Relaxed structures: amorphous Nb2Ti2O9 on 4H-SiC

The learned potential PET-MAD made the insulator by melting and quenching. DFT then relaxed each cell, the stacks only partly.

A periodic stack with two interfaces, and hydrogen caps where the channel is cut (C120H24Nb14O75Si120Ti14), relaxed in r2SCAN:
367
Lattice="9.2284 5.328 0 -9.2284 5.328 0 0 0 45.8074" pbc="T T T"
Si 0.025 0.021 -0.001
Si 1.542 2.635 0.006
Si -6.131 5.338 0
Si 0.004 5.316 0.017
Si 6.149 5.338 0.008
Si 4.635 7.959 0.022
Si -1.521 2.661 0.055
Si 3.069 5.327 0.053
C -4.598 4.429 0.566
C 1.545 4.424 0.604
C 4.617 4.444 0.634
C 7.7 4.446 0.583
C -7.671 4.451 0.627
C -6.116 7.114 0.608
C -3.054 7.088 0.605
C -0.002 7.098 0.619
C 3.067 7.11 0.625
C -3.057 1.769 0.65
C 0.007 1.774 0.655
C -1.526 4.436 0.669
Si -3.071 1.772 2.526
Si 0.001 1.774 2.525
Si -7.686 4.442 2.51
Si -4.611 4.438 2.495
Si -1.537 4.442 2.528
Si 1.539 4.434 2.512
Si 4.614 4.438 2.517
Si 7.692 4.442 2.499
Si -6.144 7.106 2.504
Si -3.07 7.097 2.5
Si -0.005 7.101 2.508
Si 3.072 7.107 2.515
C -1.538 0.888 3.142
C 1.538 0.888 3.142
C -6.152 3.552 3.142
C -3.076 3.552 3.142
C 0 3.552 3.142
C 3.076 3.552 3.142
C 6.152 3.552 3.142
C -4.614 6.216 3.142
C -1.538 6.216 3.142
C 1.538 6.216 3.142
C 4.614 6.216 3.142
C 0 8.88 3.142
Si -1.538 0.888 5.036
Si 1.538 0.888 5.036
Si -6.152 3.552 5.036
Si -3.076 3.552 5.036
Si 0 3.552 5.036
Si 3.076 3.552 5.036
Si 6.152 3.552 5.036
Si -4.614 6.216 5.036
Si -1.538 6.216 5.036
Si 1.538 6.216 5.036
Si 4.614 6.216 5.036
Si 0 8.88 5.036
C -3.076 1.776 5.666
C 0 1.776 5.666
C 3.076 1.776 5.666
C -7.69 4.44 5.666
C -4.614 4.44 5.666
C -1.538 4.44 5.666
C 1.538 4.44 5.666
C 4.614 4.44 5.666
C 7.69 4.44 5.666
C -3.076 7.104 5.666
C 0 7.104 5.666
C 3.076 7.104 5.666
Si -3.076 1.776 7.554
Si 0 1.776 7.554
Si 3.076 1.776 7.554
Si -7.69 4.44 7.554
Si -4.614 4.44 7.554
Si -1.538 4.44 7.554
Si 1.538 4.44 7.554
Si 4.614 4.44 7.554
Si 7.69 4.44 7.554
Si -3.076 7.104 7.554
Si 0 7.104 7.554
Si 3.076 7.104 7.554
C 0 0 8.178
C -4.614 2.664 8.178
C -1.538 2.664 8.178
C 1.538 2.664 8.178
C 4.614 2.664 8.178
C -6.152 5.328 8.178
C -3.076 5.328 8.178
C 0 5.328 8.178
C 3.076 5.328 8.178
C 6.152 5.328 8.178
C -1.538 7.992 8.178
C 1.538 7.992 8.178
Si 0 0 10.071
Si -4.614 2.664 10.071
Si -1.538 2.664 10.071
Si 1.538 2.664 10.071
Si 4.614 2.664 10.071
Si -6.152 5.328 10.071
Si -3.076 5.328 10.071
Si 0 5.328 10.071
Si 3.076 5.328 10.071
Si 6.152 5.328 10.071
Si -1.538 7.992 10.071
Si 1.538 7.992 10.071
C -3.076 1.776 10.702
C 0 1.776 10.702
C 3.076 1.776 10.702
C -7.69 4.44 10.702
C -4.614 4.44 10.702
C -1.538 4.44 10.702
C 1.538 4.44 10.702
C 4.614 4.44 10.702
C 7.69 4.44 10.702
C -3.076 7.104 10.702
C 0 7.104 10.702
C 3.076 7.104 10.702
H -3.076 1.776 11.772
H 0 1.776 11.772
H 3.076 1.776 11.772
H -7.69 4.44 11.772
H -4.614 4.44 11.772
H -1.538 4.44 11.772
H 1.538 4.44 11.772
H 4.614 4.44 11.772
H 7.69 4.44 11.772
H -3.076 7.104 11.772
H 0 7.104 11.772
H 3.076 7.104 11.772
H -3.076 1.776 15.632
H 0 1.776 15.632
H 3.076 1.776 15.632
H -7.69 4.44 15.632
H -4.614 4.44 15.632
H -1.538 4.44 15.632
H 1.538 4.44 15.632
H 4.614 4.44 15.632
H 7.69 4.44 15.632
H -3.076 7.104 15.632
H 0 7.104 15.632
H 3.076 7.104 15.632
C -3.076 1.776 16.702
C 0 1.776 16.702
C 3.076 1.776 16.702
C -7.69 4.44 16.702
C -4.614 4.44 16.702
C -1.538 4.44 16.702
C 1.538 4.44 16.702
C 4.614 4.44 16.702
C 7.69 4.44 16.702
C -3.076 7.104 16.702
C 0 7.104 16.702
C 3.076 7.104 16.702
Si 0 0 17.333
Si -4.614 2.664 17.333
Si -1.538 2.664 17.333
Si 1.538 2.664 17.333
Si 4.614 2.664 17.333
Si -6.152 5.328 17.333
Si -3.076 5.328 17.333
Si 0 5.328 17.333
Si 3.076 5.328 17.333
Si 6.152 5.328 17.333
Si -1.538 7.992 17.333
Si 1.538 7.992 17.333
C 0 0 19.227
C -4.614 2.664 19.227
C -1.538 2.664 19.227
C 1.538 2.664 19.227
C 4.614 2.664 19.227
C -6.152 5.328 19.227
C -3.076 5.328 19.227
C 0 5.328 19.227
C 3.076 5.328 19.227
C 6.152 5.328 19.227
C -1.538 7.992 19.227
C 1.538 7.992 19.227
Si -3.076 1.776 19.85
Si 0 1.776 19.85
Si 3.076 1.776 19.85
Si -7.69 4.44 19.85
Si -4.614 4.44 19.85
Si -1.538 4.44 19.85
Si 1.538 4.44 19.85
Si 4.614 4.44 19.85
Si 7.69 4.44 19.85
Si -3.076 7.104 19.85
Si 0 7.104 19.85
Si 3.076 7.104 19.85
C -3.076 1.776 21.738
C 0 1.776 21.738
C 3.076 1.776 21.738
C -7.69 4.44 21.738
C -4.614 4.44 21.738
C -1.538 4.44 21.738
C 1.538 4.44 21.738
C 4.614 4.44 21.738
C 7.69 4.44 21.738
C -3.076 7.104 21.738
C 0 7.104 21.738
C 3.076 7.104 21.738
Si -1.538 0.888 22.369
Si 1.538 0.888 22.369
Si -6.152 3.552 22.369
Si -3.076 3.552 22.369
Si 0 3.552 22.369
Si 3.076 3.552 22.369
Si 6.152 3.552 22.369
Si -4.614 6.216 22.369
Si -1.538 6.216 22.369
Si 1.538 6.216 22.369
Si 4.614 6.216 22.369
Si 0 8.88 22.369
C -1.538 0.888 24.262
C 1.538 0.888 24.262
C -6.152 3.552 24.262
C -3.076 3.552 24.262
C 0 3.552 24.262
C 3.076 3.552 24.262
C 6.152 3.552 24.262
C -4.614 6.216 24.262
C -1.538 6.216 24.262
C 1.538 6.216 24.262
C 4.614 6.216 24.262
C 0 8.88 24.262
Si -3.079 1.777 24.879
Si -0.004 1.774 24.883
Si -7.692 4.442 24.886
Si -4.618 4.439 24.881
Si -1.538 4.439 24.915
Si 1.535 4.439 24.903
Si 4.617 4.438 24.874
Si 7.689 4.443 24.899
Si -6.155 7.101 24.898
Si -3.081 7.099 24.866
Si 0.004 7.101 24.9
Si 3.073 7.106 24.923
C 4.617 4.436 26.738
C -3.096 7.091 26.722
C -0.018 1.77 26.758
C 3.065 1.772 26.808
C -4.631 4.439 26.755
C -1.549 4.436 26.848
C 1.527 4.437 26.799
C 7.681 4.448 26.813
C -7.699 4.45 26.759
C -0.001 7.101 26.795
C 6.137 7.109 26.756
C 3.064 7.109 26.871
Si -1.565 7.972 27.346
Si 0.007 0.004 27.404
Si -1.554 2.632 27.395
Si -4.6 2.688 27.404
Si 1.512 2.655 27.398
Si 4.617 2.666 27.351
Si -6.164 5.311 27.406
Si -3.116 5.335 27.388
Si 3.083 5.292 27.416
Si 6.124 5.343 27.385
Si 1.503 8.03 27.443
Si 0.005 5.333 27.465
O -1.718 7.864 28.948
O 1.361 2.551 29.026
O 3.214 5.085 29.02
O -3.307 5.421 29.027
O 5.972 5.486 29.033
O -4.513 8.041 29.003
O 0.112 0.076 29.062
O -1.586 2.411 29.054
O -4.396 2.828 29.061
O -6.158 5.173 29.051
O 0.054 5.338 29.099
O 1.389 8.267 29.066
Ti 0.101 1.939 30.193
Ti 4.442 4.301 30.178
Ti -4.795 4.601 30.33
Nb -2.942 7.168 30.265
Nb 6.042 7.082 30.356
Nb 1.241 9.607 30.466
Ti 0.106 5.272 30.934
O -1.451 6.398 31.13
O -3.245 8.766 31.063
O -0.025 3.497 31.198
O 4.758 5.993 31.179
O -4.35 6.094 31.19
O -6.322 4.049 31.283
O 0.852 0.731 31.363
O -1.644 1.338 31.372
O 1.71 6.085 31.377
O -3.707 3.277 31.486
O 3.379 3.957 31.561
O 0.108 8.644 31.561
Ti 3.076 5.589 32.406
Nb -0.646 7.464 32.978
O -0.169 5.76 33.07
Ti -0.76 1.402 33.159
O 3.907 7.136 33.243
O -2.506 7.649 33.503
Nb -4.032 3.034 33.662
O -3.872 4.991 33.716
O -2.388 2.228 33.846
O 0.608 2.429 33.756
O 2.454 4.797 33.955
O 8.575 5.252 34.041
O 3.546 2.126 34.273
Nb -3.945 6.746 34.317
O 0.31 8.174 34.356
Ti 2.036 3.175 34.571
O -4.883 3.315 35.384
Ti 0.02 9.569 35.627
O -3.433 6.875 36.029
O 1.419 3.228 36.319
O -1.384 8.879 36.435
O 1.699 8.927 36.419
O 0.188 0.597 36.471
O 4.544 3.816 36.704
Nb 3.259 8.061 36.827
O 5.17 6.863 37.002
O 2.669 6.264 37.119
Ti -2.988 8.426 37.251
Nb 0.529 2.089 37.537
O -1.37 2.268 38
Nb 3.943 5.082 37.961
O 6.182 4.78 38.285
Ti 6.28 6.591 38.338
O 1.851 1.199 38.502
O -5.6 3.422 38.55
O -2.836 7.464 38.704
O 3.085 3.99 39.155
O 0.544 3.203 39.285
O -2.039 5.092 39.332
O 4.534 6.349 39.344
Ti 2.473 2.323 39.835
Ti -1.245 3.625 39.817
O -5.142 6.867 39.818
O -2.862 2.477 39.962
Ti -3.42 6.318 40.055
Nb -4.724 2.92 40.215
O -4.262 4.59 40.729
O 1.972 1.93 41.566
O -1.166 3.901 41.618
O -3.085 7.203 41.625
O 0.218 7.244 41.682
O 3.834 7.329 41.733
O -7.92 4.619 41.999
O 4.926 4.654 41.994
O -1.537 9.466 42.09
Nb 0.141 8.581 42.743
Nb -3.09 8.704 42.757
Nb 4.416 6.141 43.121
Nb -7.549 6.159 43.073
Ti -1.426 4.336 43.356
O -2.879 5.194 44.132
O -6.17 5.444 44.139
O -1.533 8.065 44.13
O 1.51 2.427 44.195
O -1.505 2.744 44.219
O -0.063 5.207 44.185
O 5.994 5.341 44.157
O -9.072 5.399 44.16
O 3.1 5.394 44.178
O 4.686 7.703 44.209
O 1.369 8.031 44.188
O -4.349 8.081 44.161
Si -3.039 5.309 45.769
Si -4.566 8 45.78
Si -1.529 7.986 45.783
Si 1.52 8.003 45.8

A periodic stack with two interfaces, and hydrogen caps where the channel is cut (C120H24Nb14O75Si120Ti14), relaxed in r2SCAN:
367
Lattice="9.2284 5.328 0 -9.2284 5.328 0 0 0 47.7771" pbc="T T T"
Si 1.537 2.666 0.018
Si 3.085 5.308 0.038
Si 6.155 5.324 0.05
Si -1.53 7.981 0.005
Si 4.615 7.963 0.057
C 0.003 1.775 0.611
C -4.617 4.431 0.598
C -1.556 4.425 0.585
C 4.618 4.417 0.631
C 1.52 4.452 0.602
C -6.167 7.083 0.635
C -3.081 7.106 0.622
C 0.022 7.114 0.609
C -1.537 9.757 0.608
C 1.521 9.773 0.586
C 3.079 7.08 0.651
C 6.154 7.098 0.663
Si -3.075 1.776 2.531
Si 0.002 1.774 2.505
Si -7.696 4.444 2.494
Si -4.612 4.439 2.506
Si -1.544 4.435 2.497
Si 1.533 4.445 2.508
Si 4.617 4.433 2.519
Si -6.156 7.096 2.514
Si -3.078 7.105 2.509
Si 0.008 7.107 2.503
Si 3.074 7.097 2.526
Si -1.536 9.763 2.509
C -1.538 0.888 3.142
C 1.538 0.888 3.142
C -6.152 3.552 3.142
C -3.076 3.552 3.142
C 0 3.552 3.142
C 3.076 3.552 3.142
C 6.152 3.552 3.142
C -4.614 6.216 3.142
C -1.538 6.216 3.142
C 1.538 6.216 3.142
C 4.614 6.216 3.142
C 0 8.88 3.142
Si -1.538 0.888 5.036
Si 1.538 0.888 5.036
Si -6.152 3.552 5.036
Si -3.076 3.552 5.036
Si 0 3.552 5.036
Si 3.076 3.552 5.036
Si 6.152 3.552 5.036
Si -4.614 6.216 5.036
Si -1.538 6.216 5.036
Si 1.538 6.216 5.036
Si 4.614 6.216 5.036
Si 0 8.88 5.036
C -3.076 1.776 5.666
C 0 1.776 5.666
C 3.076 1.776 5.666
C -7.69 4.44 5.666
C -4.614 4.44 5.666
C -1.538 4.44 5.666
C 1.538 4.44 5.666
C 4.614 4.44 5.666
C 7.69 4.44 5.666
C -3.076 7.104 5.666
C 0 7.104 5.666
C 3.076 7.104 5.666
Si -3.076 1.776 7.554
Si 0 1.776 7.554
Si 3.076 1.776 7.554
Si -7.69 4.44 7.554
Si -4.614 4.44 7.554
Si -1.538 4.44 7.554
Si 1.538 4.44 7.554
Si 4.614 4.44 7.554
Si 7.69 4.44 7.554
Si -3.076 7.104 7.554
Si 0 7.104 7.554
Si 3.076 7.104 7.554
C 0 0 8.178
C -4.614 2.664 8.178
C -1.538 2.664 8.178
C 1.538 2.664 8.178
C 4.614 2.664 8.178
C -6.152 5.328 8.178
C -3.076 5.328 8.178
C 0 5.328 8.178
C 3.076 5.328 8.178
C 6.152 5.328 8.178
C -1.538 7.992 8.178
C 1.538 7.992 8.178
Si 0 0 10.071
Si -4.614 2.664 10.071
Si -1.538 2.664 10.071
Si 1.538 2.664 10.071
Si 4.614 2.664 10.071
Si -6.152 5.328 10.071
Si -3.076 5.328 10.071
Si 0 5.328 10.071
Si 3.076 5.328 10.071
Si 6.152 5.328 10.071
Si -1.538 7.992 10.071
Si 1.538 7.992 10.071
C -3.076 1.776 10.702
C 0 1.776 10.702
C 3.076 1.776 10.702
C -7.69 4.44 10.702
C -4.614 4.44 10.702
C -1.538 4.44 10.702
C 1.538 4.44 10.702
C 4.614 4.44 10.702
C 7.69 4.44 10.702
C -3.076 7.104 10.702
C 0 7.104 10.702
C 3.076 7.104 10.702
H -3.076 1.776 11.772
H 0 1.776 11.772
H 3.076 1.776 11.772
H -7.69 4.44 11.772
H -4.614 4.44 11.772
H -1.538 4.44 11.772
H 1.538 4.44 11.772
H 4.614 4.44 11.772
H 7.69 4.44 11.772
H -3.076 7.104 11.772
H 0 7.104 11.772
H 3.076 7.104 11.772
H -3.076 1.776 15.632
H 0 1.776 15.632
H 3.076 1.776 15.632
H -7.69 4.44 15.632
H -4.614 4.44 15.632
H -1.538 4.44 15.632
H 1.538 4.44 15.632
H 4.614 4.44 15.632
H 7.69 4.44 15.632
H -3.076 7.104 15.632
H 0 7.104 15.632
H 3.076 7.104 15.632
C -3.076 1.776 16.702
C 0 1.776 16.702
C 3.076 1.776 16.702
C -7.69 4.44 16.702
C -4.614 4.44 16.702
C -1.538 4.44 16.702
C 1.538 4.44 16.702
C 4.614 4.44 16.702
C 7.69 4.44 16.702
C -3.076 7.104 16.702
C 0 7.104 16.702
C 3.076 7.104 16.702
Si 0 0 17.333
Si -4.614 2.664 17.333
Si -1.538 2.664 17.333
Si 1.538 2.664 17.333
Si 4.614 2.664 17.333
Si -6.152 5.328 17.333
Si -3.076 5.328 17.333
Si 0 5.328 17.333
Si 3.076 5.328 17.333
Si 6.152 5.328 17.333
Si -1.538 7.992 17.333
Si 1.538 7.992 17.333
C 0 0 19.227
C -4.614 2.664 19.227
C -1.538 2.664 19.227
C 1.538 2.664 19.227
C 4.614 2.664 19.227
C -6.152 5.328 19.227
C -3.076 5.328 19.227
C 0 5.328 19.227
C 3.076 5.328 19.227
C 6.152 5.328 19.227
C -1.538 7.992 19.227
C 1.538 7.992 19.227
Si -3.076 1.776 19.85
Si 0 1.776 19.85
Si 3.076 1.776 19.85
Si -7.69 4.44 19.85
Si -4.614 4.44 19.85
Si -1.538 4.44 19.85
Si 1.538 4.44 19.85
Si 4.614 4.44 19.85
Si 7.69 4.44 19.85
Si -3.076 7.104 19.85
Si 0 7.104 19.85
Si 3.076 7.104 19.85
C -3.076 1.776 21.738
C 0 1.776 21.738
C 3.076 1.776 21.738
C -7.69 4.44 21.738
C -4.614 4.44 21.738
C -1.538 4.44 21.738
C 1.538 4.44 21.738
C 4.614 4.44 21.738
C 7.69 4.44 21.738
C -3.076 7.104 21.738
C 0 7.104 21.738
C 3.076 7.104 21.738
Si -1.538 0.888 22.369
Si 1.538 0.888 22.369
Si -6.152 3.552 22.369
Si -3.076 3.552 22.369
Si 0 3.552 22.369
Si 3.076 3.552 22.369
Si 6.152 3.552 22.369
Si -4.614 6.216 22.369
Si -1.538 6.216 22.369
Si 1.538 6.216 22.369
Si 4.614 6.216 22.369
Si 0 8.88 22.369
C -1.538 0.888 24.262
C 1.538 0.888 24.262
C -6.152 3.552 24.262
C -3.076 3.552 24.262
C 0 3.552 24.262
C 3.076 3.552 24.262
C 6.152 3.552 24.262
C -4.614 6.216 24.262
C -1.538 6.216 24.262
C 1.538 6.216 24.262
C 4.614 6.216 24.262
C 0 8.88 24.262
Si -3.078 1.779 24.899
Si 0 1.777 24.895
Si -7.689 4.441 24.887
Si -4.616 4.444 24.885
Si -1.539 4.435 24.909
Si 1.538 4.434 24.881
Si 4.624 4.433 24.918
Si 7.69 4.447 24.898
Si -6.15 7.103 24.896
Si -3.073 7.106 24.899
Si 0.003 7.102 24.887
Si 3.07 7.103 24.881
C -3.092 1.795 26.785
C 0.003 1.784 26.79
C -7.684 4.447 26.771
C -1.536 4.429 26.824
C 1.543 4.428 26.766
C 4.639 4.425 26.848
C -4.62 4.454 26.765
C 7.695 4.467 26.784
C -6.144 7.107 26.794
C -3.053 7.108 26.784
C 0.011 7.101 26.773
C 3.058 7.1 26.765
Si 0.014 0.013 27.4
Si 1.546 2.652 27.377
Si -6.151 5.335 27.401
Si -3.076 5.33 27.405
Si 0.002 5.331 27.391
Si 3.09 5.325 27.362
Si -1.515 8.013 27.381
Si 1.528 8.005 27.397
Si 4.586 8.005 27.355
Si -1.55 2.646 27.457
Si 6.168 5.363 27.461
Si -4.585 7.953 27.475
O -3.173 5.344 29.027
O 0.14 5.283 29.038
O 2.994 5.276 29.008
O -1.331 8.099 28.99
O 4.333 8.066 28.977
O -1.565 2.487 29.081
O 1.568 2.675 29.085
O -9.136 5.378 29.054
O -6.183 5.356 29.078
O 6.248 5.537 29.081
O -4.552 7.712 29.091
O 1.506 8.149 29.062
Ti 1.583 4.547 29.834
Ti -4.186 6.254 30.235
Ti -0.195 8.84 30.212
Ti -1.973 1.159 30.331
Nb 3.142 8.724 30.29
Nb 1.519 1.019 30.474
O -7.687 4.511 31.048
O 7.613 4.54 31.143
O -0.01 1.558 31.183
O -4.753 4.399 31.197
O -3.016 6.826 31.371
O -6.149 7.074 31.419
O -3.076 1.972 31.456
O 1.816 5.012 31.501
O 3.073 7.374 31.507
O -0.383 7.721 31.522
Nb -2.139 8.424 32.394
Ti -4.201 2.967 32.677
O 5.297 3.351 32.825
Nb 2.733 5.894 33.039
Ti 3.606 2.428 33.183
O 4.364 6.69 33.516
O -3.004 3.951 33.571
O -5.643 3.923 33.669
O 2.958 4.112 33.665
O -1.622 6.749 33.791
O -1.191 9.141 33.849
O 1.376 6.726 33.947
O 2.21 1.358 33.958
O -4.547 6.431 34.1
Ti -2.924 5.647 34.361
Ti -0.012 7.915 34.604
Nb -6.545 5.056 34.753
O 1.165 9.34 34.994
O -2.881 5.593 36.204
O -0.366 7.407 36.287
O -5.804 5.27 36.509
O -4.542 7.849 36.995
Nb -4.315 6.195 37.328
O 0.013 5.039 37.956
Nb -0.15 6.73 38.054
O 1.544 7.521 38.666
O -1.701 7.197 39.057
O -4.083 6.06 39.252
Nb 1.847 7.561 40.51
Nb -2.832 6.738 40.559
O 3.756 7.913 40.703
O 0.337 6.394 40.801
O 0.929 8.96 41.3
O -2.333 5.296 41.44
O 5.414 5.32 41.65
O -4.156 7.863 41.562
O 0.053 3.939 41.738
O -1.753 8.248 41.669
O -3.078 2.678 41.823
O 2.521 6.092 41.783
Ti 4.635 7.044 42.006
Ti 0.892 5.484 42.363
Nb -1.499 3.411 42.607
Nb 5.924 3.823 42.607
Ti -0.186 8.725 42.833
O -0.15 6.889 43.516
O -0.735 1.958 43.557
O -1.534 9.74 43.603
O 3.661 7.363 43.744
O 1.719 4.47 43.795
O 1.337 9.286 43.825
O 3.271 1.918 43.936
O -1.669 4.579 43.988
O -5.005 4.661 43.985
O 6.112 6.556 43.969
O -3.095 7.029 44.026
O 4.553 4.394 44.057
Nb 2.846 3.453 44.844
Ti -4.65 6.178 44.822
Ti 2.779 9.015 44.807
Nb -1.496 6.341 44.93
Ti -1.406 0.99 44.999
Nb 4.65 6.248 45.005
O -1.569 2.425 46.13
O -6.091 5.243 46.101
O 3.236 5.216 46.149
O 9.038 5.426 46.088
O -3.111 5.513 46.103
O -0.244 5.46 46.135
O -1.507 7.833 46.137
O -4.81 7.875 46.143
O 1.827 8.076 46.139
O 1.631 2.793 46.159
O 6.162 5.46 46.179
O 4.567 7.802 46.185
Si 9.207 5.336 47.724
Si 1.579 7.994 47.748
Si -1.544 2.633 47.763
Si -6.166 5.314 47.756
Si -3.088 5.34 47.756
Si -0.031 5.343 47.76
Si -4.639 7.965 47.77
